Relaxed structures from a DFT study of an N vacancy near the interface of Si3N4 on Si(111)

They can include metastable forms and reference structures, such as a clean host or a free molecule. Learned potentials proposed many of the starting structures, and made any amorphous part.

A periodic cell (H25N82Si172, charge -1), relaxed in HSE06:
279
Lattice="11.5491 0 0 0 13.3358 0 -0.9832 0.6514 26.3475" pbc="T T T"
Si 1.587 3.406 0.449
Si 7.446 6.502 0.435
Si 3.526 0.123 0.547
Si 11.177 6.701 0.493
Si 11.132 0.376 0.597
Si 3.641 6.988 0.608
Si 5.267 3.576 0.667
Si 1.784 10.181 0.664
Si 5.711 10.219 0.723
Si 9.383 3.379 0.889
Si 9.328 10.249 0.925
Si 7.475 0.161 1.082
Si 1.677 5.697 1.202
Si 11.318 9.007 1.266
Si 1.526 12.448 1.305
Si 3.467 2.322 1.438
Si 7.491 8.85 1.379
Si 7.287 2.477 1.534
Si 5.451 5.747 1.493
Si 3.697 9.143 1.504
Si 5.456 12.414 1.529
Si 9.342 5.651 1.556
Si 11.336 2.417 1.673
Si 9.429 12.449 1.77
Si 1.684 5.718 3.663
Si 11.329 9.027 3.712
Si 1.628 12.427 3.725
Si 3.558 2.365 3.81
Si 7.45 8.985 3.781
Si 3.64 9.084 3.846
Si 7.402 2.429 3.886
Si 5.519 5.75 3.859
Si 9.359 5.711 3.899
Si 5.482 12.419 3.866
Si 11.297 2.392 3.981
Si 9.409 12.405 4.049
Si 1.695 7.923 4.546
Si 3.573 4.6 4.58
Si 11.326 4.636 4.63
Si 9.403 7.951 4.601
Si 11.342 11.244 4.627
Si 3.548 11.314 4.586
Si 7.416 11.256 4.585
Si 1.669 1.261 4.683
Si 5.489 1.304 4.663
Si 9.33 1.317 4.727
Si 7.423 4.628 4.687
Si 5.527 7.955 4.669
Si 1.695 7.924 6.935
Si 3.58 11.302 6.934
Si 1.677 1.281 7.041
Si 5.513 1.303 7.023
Si -0.255 4.62 6.999
Si 3.591 4.596 6.981
Si 7.444 4.625 7.036
Si 9.381 7.948 6.969
Si 5.517 7.959 7.022
Si -0.228 11.291 6.979
Si 7.407 11.284 6.958
Si 9.334 1.295 7.077
Si 1.685 10.163 7.709
Si 9.357 10.189 7.687
Si 1.653 3.516 7.826
Si 5.531 3.521 7.845
Si -0.236 6.835 7.756
Si 3.604 6.805 7.789
Si 7.441 6.848 7.786
Si 5.486 10.197 7.78
Si -0.262 13.527 7.817
Si 3.606 13.493 7.782
Si 7.4 13.499 7.848
Si 9.36 3.509 7.854
Si 1.683 10.194 10.034
Si 9.351 10.192 10.017
Si -0.234 6.828 10.107
Si 7.422 6.838 10.137
Si 5.487 10.198 10.149
Si 3.625 13.484 10.12
Si 1.641 3.53 10.213
Si 5.567 3.522 10.238
Si 9.343 3.49 10.234
Si 3.628 6.785 10.167
Si 7.393 13.493 10.246
Si -0.257 13.565 10.195
Si -0.257 9.09 10.716
Si 3.605 2.377 10.834
Si 3.55 9.03 10.829
Si 7.441 9.078 10.829
Si 9.358 5.746 10.885
Si 1.688 12.409 10.873
Si 9.37 12.38 10.872
Si 1.679 5.763 11.016
Si -0.284 2.454 11.118
Si 5.559 5.732 11.114
Si 5.462 12.374 11.103
Si 7.442 2.357 11.157
Si -0.286 9.102 13.008
Si 3.598 2.386 13.134
Si 3.465 9.052 13.146
Si 9.365 5.814 13.21
Si 7.391 9.096 13.153
Si 9.375 12.358 13.198
Si 1.663 12.47 13.213
Si 1.767 5.82 13.413
Si 5.384 12.338 13.544
Si 7.467 2.315 13.638
Si -0.306 2.579 13.566
Si 5.623 5.743 13.57
Si 9.36 8.058 13.882
Si -0.209 11.275 13.9
Si 1.665 1.385 14.039
Si 5.426 8.102 14.004
Si 7.437 11.266 14.006
Si 3.653 4.514 14.099
Si 1.513 8.082 14.088
Si -0.256 5.043 14.244
Si 3.371 11.129 14.172
Si 9.523 1.069 14.304
Si 5.309 1.242 14.331
Si 7.675 4.643 14.378
H 7.622 11.068 15.474
N 9.671 8.215 15.6
N 5.35 8.693 15.631
N 0.129 11.252 15.64
N 1.955 1.484 15.745
N 3.548 3.924 15.706
H 7.151 2.089 15.818
N 1.016 8.451 15.809
N 2.973 10.463 15.811
N -0.537 5.856 15.871
N 9.82 13.612 15.877
H 9.365 9.106 15.976
N 4.778 1.276 16.057
N 8.181 4.71 16.07
H 6.098 8.353 16.229
Si 3.341 2.285 16.309
Si -0.433 7.616 16.329
Si 1.303 10.132 16.338
H 1.504 0.851 16.407
Si 4.264 9.572 16.63
Si 9.778 4.967 16.746
Si -0.619 12.413 16.681
N 7.205 2.176 16.831
H -0.19 3.156 16.84
N 10.43 3.413 17.139
Si 8.727 13.399 17.21
Si 7.166 3.87 17.288
Si 4.06 4.411 17.303
N 7.01 12.992 17.26
Si 5.925 1.138 17.367
N 5.682 4.539 17.514
H 3.206 7.633 17.546
H 8.189 7.868 17.536
H 3.427 12.405 17.553
H 2.048 5.457 17.671
N 5.169 10.579 17.676
N 9.624 11.914 17.662
N 3.625 8.521 17.809
N 0.596 13.089 17.763
N 3.241 2.914 17.889
N 0.963 10.435 18.04
Si 6.571 11.496 18.038
N 2.974 5.563 18.068
N 10.837 8.162 18.053
N 9.569 5.814 18.228
H 0.196 0.541 18.266
Si 9.273 7.445 18.416
N 9.371 1.01 18.502
Si 9.712 2.675 18.491
N 7.81 10.344 18.511
N 3.164 12.182 18.506
N 8.209 3.577 18.691
Si 1.503 11.979 18.756
N 5.075 1.434 18.981
H 10.032 5.393 19.025
Si 0.082 9.351 19.051
Si 9.211 11.189 19.125
Si 4.393 11.18 19.167
Si 4.399 8.418 19.323
H 7.219 0.986 19.407
Si 3.75 2.577 19.441
N 6.088 8.114 19.378
N 5.829 12.067 19.468
H 0.047 3.467 19.667
Si 7.311 9.245 19.667
N -0.631 2.729 19.807
Si 3.06 5.616 19.788
Si 8.529 0.585 19.927
H 1.697 1.583 20.003
N 8.449 7.785 19.994
N 10.322 10.14 19.997
Si 5.478 13.575 20.128
Si 7.759 4.175 20.191
N 3.68 7.167 20.183
N 4.027 4.182 20.289
N 6.594 5.422 20.295
N 4.088 9.863 20.272
N 8.53 12.264 20.31
N 1.178 9.031 20.366
N 2.474 1.976 20.526
Si 6.806 7.022 20.478
N 1.459 12.041 20.499
N 1.556 6.095 20.673
H 9.035 7.91 20.827
Si 2.187 7.725 20.895
N 9.25 4.45 20.991
N 8.929 1.655 21.193
N 6.68 3.217 21.159
Si 5.477 4.428 21.221
N 7.176 9.901 21.207
N 4.284 12.964 21.247
Si 10.051 2.913 21.282
Si 1.376 10.538 21.401
N 6.488 0.608 21.475
Si 7.748 11.48 21.712
Si 10.238 10.052 21.779
Si 2.694 12.681 21.759
Si 7.407 1.925 21.954
Si 3.762 9.762 22.045
Si 1.978 2.56 22.099
N 0.858 3.863 22.173
Si 0.915 5.537 22.174
N 6.523 7.342 22.151
N 2.718 8.407 22.391
N 2.728 11.047 22.387
Si 9.53 5.008 22.541
Si 6.577 8.965 22.549
N 0.154 10.432 22.531
Si 5.479 13.074 22.502
N 9.128 11.09 22.581
N -0.678 6.067 22.661
N 9.663 8.625 22.746
N 5.238 4.967 22.883
N 6.552 11.875 22.968
N 0.827 1.666 23.131
N 3.389 2.7 23.118
N 10.03 3.335 23.126
H 2.927 5.793 23.142
N 5.079 9.593 23.06
N 8.165 5.556 23.302
N 1.979 6.056 23.407
Si 6.519 6.092 23.385
N 7.625 1.974 23.62
Si 3.282 1.032 23.735
Si 0.181 3.197 23.711
Si 10.558 7.431 23.684
Si 2.075 7.701 23.848
Si 8.929 9.853 23.78
N 4.933 13.891 23.865
Si 4.392 3.843 24.002
N 0.463 8.215 24.15
N 7.297 9.513 24.063
Si 5.977 10.665 24.077
Si 0.198 9.937 24.192
Si 0.736 13.741 24.391
Si 6.248 1.477 24.541
Si 9.004 2.635 24.508
N 5.509 2.935 24.934
N 10.178 10.16 24.903
Si 8.402 5.761 24.998
H 2.13 10.992 25.028
N 2.368 0.745 25.146
N 6.77 6.47 25.122
H 3.96 8.251 25.08
H 6.236 3.577 25.246
N 0.459 3.819 25.168
N 9.712 6.925 25.154
N 3.025 7.901 25.244
H 4.958 12.248 25.222
N 9.838 1.455 25.332
H 3.11 5.389 25.293
N 1.194 10.724 25.297
H 10.113 11.108 25.257
N 3.831 4.686 25.36
N 5.071 11.246 25.375
N 8.569 4.089 25.473
H 7.903 13.734 25.596
H 8.152 11.254 25.833
N 6.918 13.914 25.77

A periodic cell (H50N165Si344, charge +3), relaxed in HSE06:
559
Lattice="11.5491 13.3358 0 -11.5491 13.3358 0 -0.9832 0.6514 26.3475" pbc="T T T"
Si -4.062 19.794 0.432
Si 1.626 3.397 0.5
Si -4.072 6.561 0.478
Si -0.368 6.699 0.49
Si 1.638 16.708 0.493
Si -0.358 20.026 0.471
Si 3.643 6.918 0.553
Si 3.647 20.337 0.6
Si -5.856 10.227 0.731
Si 1.804 10.168 0.658
Si 5.705 10.171 0.712
Si -0.273 13.611 0.664
Si 11.218 13.674 0.74
Si -6.237 16.931 0.694
Si 1.76 23.555 0.651
Si -8.057 13.534 0.766
Si 3.576 13.514 0.823
Si 5.291 17.075 0.841
Si -2.21 10.241 0.933
Si -2.11 16.663 0.868
Si -2.225 23.574 0.931
Si -2.167 3.425 1.017
Si -4.042 13.51 1.129
Si 1.674 5.692 1.192
Si 7.518 13.531 1.205
Si 1.697 19.03 1.166
Si -0.215 9.006 1.284
Si -0.223 22.343 1.275
Si 7.502 8.823 1.38
Si -4.062 8.882 1.413
Si 3.704 9.087 1.462
Si -7.876 9.163 1.483
Si -9.975 12.423 1.501
Si 1.625 12.39 1.47
Si -4.223 15.815 1.538
Si -2.163 18.948 1.541
Si -6.066 19.093 1.507
Si -2.19 5.699 1.616
Si -6.075 12.423 1.555
Si 5.525 12.37 1.579
Si -8.039 15.729 1.562
Si 3.521 15.737 1.585
Si 5.492 19.227 1.602
Si -0.201 2.43 1.734
Si -0.174 15.703 1.68
Si 7.321 15.851 1.671
Si -2.083 12.431 1.778
Si 9.462 12.421 1.828
Si 1.692 5.697 3.673
Si -0.206 9.021 3.73
Si 1.698 19.035 3.658
Si -0.211 22.357 3.721
Si -4.086 8.996 3.811
Si 7.465 8.972 3.785
Si -7.909 9.084 3.837
Si 3.651 9.05 3.821
Si -9.912 12.412 3.872
Si -6.054 12.424 3.891
Si 1.658 12.404 3.855
Si 5.509 12.402 3.916
Si -7.976 15.734 3.907
Si 3.576 15.741 3.933
Si -4.125 15.765 3.894
Si -2.17 19.024 3.893
Si -6.014 19.087 3.875
Si -0.227 2.394 4.04
Si -2.174 5.728 3.951
Si -0.223 15.71 3.998
Si 7.402 15.77 3.999
Si 5.534 19.121 3.95
Si -2.099 12.401 4.063
Si 9.442 12.395 4.105
Si 1.709 7.907 4.546
Si 1.707 21.249 4.537
Si 3.59 4.627 4.63
Si -2.134 7.965 4.634
Si 7.446 11.238 4.61
Si -7.969 11.298 4.626
Si -4.109 11.267 4.591
Si 3.588 11.269 4.615
Si -0.203 17.96 4.628
Si 3.586 17.974 4.646
Si -2.132 21.269 4.596
Si -0.21 4.641 4.662
Si -6.015 7.995 4.706
Si 5.543 7.953 4.676
Si -0.195 11.222 4.677
Si -6.035 14.644 4.685
Si -2.198 14.647 4.732
Si 1.69 14.598 4.739
Si 5.498 14.624 4.722
Si -4.107 17.961 4.692
Si 7.443 17.985 4.742
Si -0.198 24.55 4.696
Si -9.86 14.606 4.751
Si 9.355 14.647 4.766
Si 1.702 7.912 6.939
Si 1.698 21.249 6.932
Si -0.246 4.615 7.026
Si -2.162 7.951 6.994
Si 5.524 7.956 7.03
Si -7.955 11.291 6.965
Si -4.128 11.292 6.966
Si -0.223 11.281 7.019
Si 3.596 11.278 6.96
Si 7.421 11.275 6.982
Si -6.024 14.64 7.042
Si -7.951 17.944 7.019
Si -0.245 17.944 7.001
Si 3.595 17.947 7.031
Si -4.097 17.955 7.041
Si -2.163 21.269 6.968
Si -0.227 24.61 7.032
Si -4.096 4.628 7.079
Si -6.029 7.977 7.052
Si -9.864 14.617 7.094
Si -2.203 14.628 7.083
Si 1.685 14.614 7.087
Si 5.517 14.628 7.071
Si 9.345 14.625 7.11
Si 1.695 10.148 7.718
Si -2.19 10.188 7.704
Si -0.228 20.161 7.749
Si -2.188 23.504 7.706
Si 1.697 23.484 7.719
Si -0.227 6.832 7.762
Si 3.615 6.813 7.807
Si -4.105 6.856 7.8
Si -6.043 10.208 7.803
Si 5.504 10.187 7.8
Si -11.802 13.518 7.844
Si -7.926 13.487 7.796
Si -0.256 13.522 7.834
Si 3.614 13.475 7.8
Si 1.661 16.853 7.846
Si -4.102 20.177 7.786
Si 3.61 20.156 7.807
Si -2.179 3.505 7.873
Si 1.664 3.519 7.851
Si -4.135 13.502 7.853
Si 7.413 13.489 7.868
Si -2.18 16.842 7.851
Si -6.008 16.859 7.856
Si 5.538 16.855 7.865
Si -2.203 10.186 10.026
Si 1.685 10.182 10.041
Si -2.201 23.514 10.03
Si 1.685 23.517 10.04
Si -4.134 6.836 10.146
Si -0.234 6.816 10.107
Si -7.919 13.473 10.13
Si 3.625 13.47 10.134
Si -4.13 20.166 10.139
Si -0.236 20.153 10.099
Si -2.204 3.479 10.247
Si 1.643 3.521 10.228
Si 3.629 6.785 10.179
Si -6.056 10.2 10.163
Si 5.492 10.19 10.164
Si -4.155 13.49 10.247
Si -11.806 13.554 10.213
Si -0.259 13.559 10.206
Si -2.207 16.819 10.23
Si -5.983 16.857 10.245
Si 1.64 16.861 10.223
Si 5.566 16.852 10.249
Si 3.622 20.126 10.175
Si 7.396 13.484 10.261
Si -0.259 9.078 10.698
Si -0.256 22.412 10.709
Si -7.992 9.031 10.83
Si 3.555 9.027 10.835
Si -4.108 9.074 10.831
Si -7.938 15.703 10.829
Si 3.607 15.705 10.828
Si -4.105 22.403 10.832
Si -2.196 5.739 10.869
Si -9.857 12.398 10.87
Si -2.182 12.375 10.863
Si 1.687 12.4 10.871
Si 9.371 12.369 10.876
Si -2.192 19.074 10.87
Si 1.682 5.755 11.008
Si 1.678 19.095 11.008
Si -0.281 2.443 11.122
Si -6.079 12.371 11.11
Si 5.467 12.366 11.11
Si -4.106 15.689 11.149
Si -0.285 15.786 11.111
Si -5.991 19.067 11.12
Si 5.548 19.065 11.105
Si 7.442 15.686 11.16
Si -0.304 9.072 12.982
Si -0.3 22.418 12.997
Si 3.455 9.045 13.149
Si -4.173 9.084 13.147
Si -7.955 15.701 13.125
Si 3.588 15.712 13.125
Si 3.456 22.385 13.141
Si -2.205 5.796 13.187
Si -2.195 12.342 13.181
Si 9.359 12.348 13.198
Si -9.898 12.455 13.207
Si 1.648 12.462 13.207
Si -2.195 19.133 13.193
Si -4.161 22.423 13.151
Si 1.764 5.792 13.395
Si 1.757 19.144 13.397
Si -6.167 12.325 13.547
Si 5.38 12.327 13.549
Si -0.318 15.907 13.55
Si 5.589 19.077 13.549
Si -0.315 2.561 13.56
Si -4.096 15.641 13.623
Si 7.451 15.646 13.636
Si -5.939 19.078 13.578
Si -0.226 11.249 13.849
Si -2.211 8.038 13.859
Si -2.199 21.373 13.87
Si -0.223 24.594 13.88
Si 1.502 8.049 14.048
Si -6.136 8.095 13.989
Si 5.426 8.11 13.999
Si -4.119 11.249 14.007
Si 7.432 11.255 14.012
Si -9.891 14.705 14.023
Si 1.653 14.72 14.015
Si -7.896 17.826 14.086
Si 3.634 17.839 14.088
Si 1.508 21.403 14.065
Si -0.266 5.018 14.198
Si -8.183 11.125 14.163
Si 3.365 11.13 14.159
Si -0.261 18.364 14.216
Si -3.926 4.653 14.34
Si -2.041 14.397 14.267
Si 9.504 14.399 14.298
Si -6.239 14.56 14.325
Si 5.296 14.566 14.325
Si -3.889 17.966 14.353
H -3.921 11.056 15.476
H 7.616 11.07 15.485
N -1.905 8.201 15.579
N -6.198 8.695 15.613
N 5.391 8.781 15.606
N 0.096 11.202 15.597
N -1.886 21.528 15.593
N 0.103 24.556 15.624
N -9.597 14.79 15.73
N 1.933 14.83 15.728
N -7.997 17.222 15.689
N 3.519 17.253 15.704
N -0.566 5.847 15.817
N 1.002 8.412 15.773
N -8.585 10.454 15.803
N 2.956 10.46 15.811
N -1.738 13.597 15.847
H -4.39 15.382 15.806
H 7.108 15.48 15.795
N -0.539 19.178 15.847
N 1.014 21.763 15.789
N 9.792 13.585 15.872
N -3.471 4.788 16.044
H -2.205 9.096 15.951
N -3.374 18.024 16.045
H -2.166 22.435 15.952
N -6.768 14.588 16.056
N 4.753 14.603 16.063
H -5.438 8.37 16.203
H 6.186 8.511 16.178
Si -0.46 7.591 16.285
Si 1.282 10.087 16.264
H 1.544 14.12 16.346
Si -8.214 15.586 16.297
Si 3.319 15.617 16.301
Si -0.433 20.931 16.303
Si 1.293 23.442 16.307
H -10.037 14.137 16.379
Si -1.844 4.984 16.646
Si -7.287 9.566 16.608
Si 4.262 9.587 16.603
Si -0.644 12.388 16.602
H -0.318 3.143 16.683
Si -1.782 18.297 16.704
Si -0.635 25.725 16.657
N -4.326 15.477 16.819
N 7.158 15.571 16.809
H -0.201 16.476 16.777
N -1.277 3.372 16.904
N -1.115 16.748 17.109
Si -2.822 13.398 17.189
Si 8.721 13.371 17.215
N -4.529 12.98 17.262
N 6.99 13.026 17.308
Si 5.917 14.506 17.347
Si -4.379 17.177 17.259
Si 7.099 17.264 17.271
Si -7.478 17.703 17.277
Si 4.014 17.751 17.292
Si -5.626 14.455 17.363
H 3.236 7.614 17.455
H -3.414 7.833 17.519
N -5.86 17.835 17.508
H 3.197 20.964 17.522
H -3.376 21.234 17.533
H 2.07 5.449 17.609
H -8.095 12.419 17.552
N 0.648 13.043 17.643
N 5.619 17.912 17.556
N -6.37 10.56 17.664
N 5.134 10.64 17.672
N -1.9 11.918 17.661
N -10.953 13.052 17.725
H 1.989 18.767 17.718
N -1.934 25.242 17.674
N 3.664 8.483 17.763
N 3.631 21.842 17.788
N -8.309 16.217 17.879
N 3.218 16.232 17.902
N 2.991 5.532 18.025
N -0.749 8.139 18.02
N 0.969 10.359 17.983
Si -4.968 11.479 18.02
N -0.715 21.473 18.039
N 0.956 23.732 18.013
Si 6.557 11.546 18.077
H 0.309 13.864 18.139
N 2.93 18.879 18.076
N -1.989 5.791 18.165
H -11.3 13.875 18.208
N -2.013 19.138 18.191
Si -1.924 2.7 18.327
Si -2.313 7.414 18.377
Si -1.832 16.002 18.444
Si -2.282 20.773 18.38
N -3.724 10.335 18.5
N 7.771 10.374 18.535
N -8.378 12.16 18.49
N -2.159 14.338 18.482
N 9.322 14.365 18.476
H 3.535 12.992 18.573
N -3.395 3.601 18.657
Si -10.043 11.933 18.696
Si 1.352 11.881 18.678
N -3.338 16.882 18.674
H -1.403 5.403 18.893
Si 0.036 9.303 19.015
N 3.117 12.174 19.024
N -6.469 14.745 18.991
N 5.07 14.763 18.99
H -1.486 18.748 18.962
Si 0.062 22.668 19.026
Si -2.338 11.188 19.114
Si -2.355 24.538 19.137
H 0.133 3.437 19.234
Si 4.48 11.043 19.203
Si -7.141 11.163 19.15
Si 4.435 8.286 19.263
Si -7.128 8.409 19.289
N -5.424 21.381 19.334
N -5.443 8.118 19.375
Si -7.818 15.883 19.436
Si 3.762 15.931 19.446
N -0.638 2.841 19.5
N -5.699 12.047 19.459
H -4.327 14.326 19.455
N 5.792 12.084 19.551
H 7.256 14.36 19.573
H 0.016 16.861 19.622
Si -4.234 22.548 19.648
Si 3.049 5.555 19.739
Si -4.221 9.248 19.666
N -0.6 16.07 19.767
Si 3.087 18.955 19.778
Si -2.995 13.909 19.898
H -9.909 14.986 19.928
N -3.099 7.772 19.983
N -1.241 10.123 19.999
Si 8.639 13.978 19.98
H 1.616 15.188 20.038
N -3.084 21.105 19.983
N -1.254 23.466 19.989
Si -6.064 13.546 20.136
Si -3.765 4.187 20.177
N 3.676 7.098 20.166
N 4.153 9.716 20.227
Si 5.565 13.655 20.192
Si -3.797 17.486 20.161
N 3.711 20.498 20.166
N -4.947 5.427 20.316
N 1.148 9.003 20.316
N -7.456 9.839 20.25
N -3.015 12.265 20.305
N 8.524 12.299 20.328
N -7.516 17.487 20.273
N 4.044 17.516 20.329
N -4.957 18.726 20.276
N -10.106 11.967 20.43
N 1.123 11.987 20.388
N 1.149 22.342 20.357
N 1.491 6.101 20.519
Si -4.741 7.03 20.481
N -9.132 15.322 20.488
Si -4.708 20.319 20.46
N 2.489 15.292 20.558
N 1.569 19.465 20.627
Si 2.159 7.687 20.812
H -2.484 7.876 20.794
H -2.488 21.238 20.806
Si 2.797 12.364 20.879
N -2.289 17.783 20.944
Si 2.212 21.075 20.851
N -2.285 4.509 20.959
Si -1.215 3.126 21.069
N -4.364 9.92 21.208
N 7.128 9.877 21.185
N -7.251 12.882 21.229
N -2.596 14.967 21.179
N 9.104 15.119 21.207
Si -1.515 16.243 21.197
N -4.828 16.554 21.209
N 6.744 16.572 21.211
Si -6.074 17.741 21.212
Si 5.518 17.762 21.238
Si 1.24 10.498 21.327
N 4.199 13.202 21.312
Si 1.318 23.827 21.37
N -5.118 13.972 21.531
Si -8.86 12.523 21.601
N 6.487 14.015 21.616
Si -3.827 11.512 21.713
Si 7.68 11.471 21.691
N 0.333 3.904 21.811
Si -1.364 10.071 21.792
Si -1.364 23.388 21.765
Si 0.668 5.564 21.913
Si 3.726 9.643 21.962
Si -7.792 9.723 22.01
N 2.752 11.04 21.98
Si -4.105 15.234 21.962
Si 7.547 15.31 21.993
Si 2.092 15.895 22.145
N 1.015 17.264 22.085
Si 0.947 18.941 22.109
N -4.999 20.636 22.141
N -5.039 7.369 22.157
Si -9.509 15.323 22.203
N -8.866 10.965 22.338
N 2.645 8.328 22.355
N 2.739 21.685 22.375
Si -2.118 5.047 22.535
Si -4.977 8.994 22.543
N 0.13 10.406 22.544
Si -6.143 13.09 22.543
Si -2.022 18.357 22.479
Si -5.018 22.263 22.518
N 0.095 23.785 22.51
N -0.827 6.194 22.55
N -2.443 11.146 22.601
Si 5.388 13.114 22.553
N -0.663 19.387 22.643
N -2.5 24.4 22.578
N -9.157 13.701 22.747
N -1.914 21.935 22.732
N -1.949 8.678 22.775
N 6.432 11.844 22.926
N -6.319 18.291 22.872
N 5.291 18.315 22.931
N 5.006 9.525 23.029
N -6.486 9.607 23.048
N -5.026 11.906 22.993
H 2.633 5.507 23.094
N -1.443 16.688 23.067
N 0.884 15.093 23.181
N -10.982 15.249 23.199
N -8.238 16.038 23.248
N 3.434 16.144 23.236
N 1.713 5.904 23.264
N -3.372 18.817 23.299
H 2.849 19.06 23.267
N -1.629 3.584 23.377
N -3.455 5.559 23.354
Si -5.031 6.174 23.43
Si -5.014 19.381 23.378
Si 0.076 3.516 23.504
Si 0.25 16.719 23.501
N 1.904 19.385 23.455
N -3.761 15.196 23.638
Si -1.068 7.465 23.676
N 7.682 15.359 23.71
Si -0.984 20.772 23.672
Si 1.966 7.554 23.774
Si -2.657 9.909 23.8
Si 2.07 21.046 23.839
Si -2.683 23.147 23.758
Si 5.895 10.615 24.038
N 4.941 13.822 24.006
N -6.629 13.88 23.991
Si -8.286 14.417 24.016
Si -7.148 17.17 23.998
N -4.321 22.82 24.039
N -4.281 9.538 24.076
Si -5.603 10.676 24.075
Si 4.456 17.328 24.06
N 0.462 21.587 24.141
N 0.42 8.197 24.159
Si 0.169 9.922 24.202
Si 0.14 23.309 24.172
Si 3.696 14.917 24.438
Si -2.351 15.868 24.461
Si -2.454 2.71 24.616
Si -5.214 14.806 24.554
Si 6.34 14.758 24.583
H 3.909 8.001 24.939
N -1.393 10.158 24.919
H -9.663 11.355 24.92
Si -10.989 15.046 24.906
Si 0.72 14.96 24.89
N -5.947 16.276 24.857
N -1.441 23.435 24.887
Si -3.175 5.731 25.044
H 2.065 11.106 24.989
N 5.121 15.955 25.05
Si -3.09 19.002 24.99
H -7.656 8.415 25.079
N -4.728 19.707 25.134
N -1.796 20.193 25.136
N 0.608 3.491 25.168
N -4.784 6.507 25.178
N -1.845 6.886 25.164
N 2.976 7.668 25.152
H -6.647 12.246 25.21
H 4.846 12.187 25.18
N -1.104 14.7 25.244
N 0.658 16.747 25.157
H -5.27 16.949 25.206
N 3.065 21.184 25.226
N 1.133 10.825 25.26
H -1.432 11.082 25.329
H -8.128 18.908 25.308
N 1.055 24.225 25.257
H -1.529 24.349 25.311
N -1.248 1.488 25.352
N 5.027 11.201 25.359
N -6.478 11.257 25.393
N -9.412 14.326 25.378
N 2.344 14.388 25.384
N -7.636 18.027 25.383
H 3.708 19.112 25.368
N -2.797 17.296 25.452
N 4.03 18.153 25.468
N -2.99 4.069 25.617
H -3.952 13.211 25.584
H 7.779 13.4 25.678
H -3.397 11.259 25.838
H 8.138 11.282 25.843
N -4.487 14.031 25.836
N 7.064 14.078 25.9
H 5.29 16.25 26.021
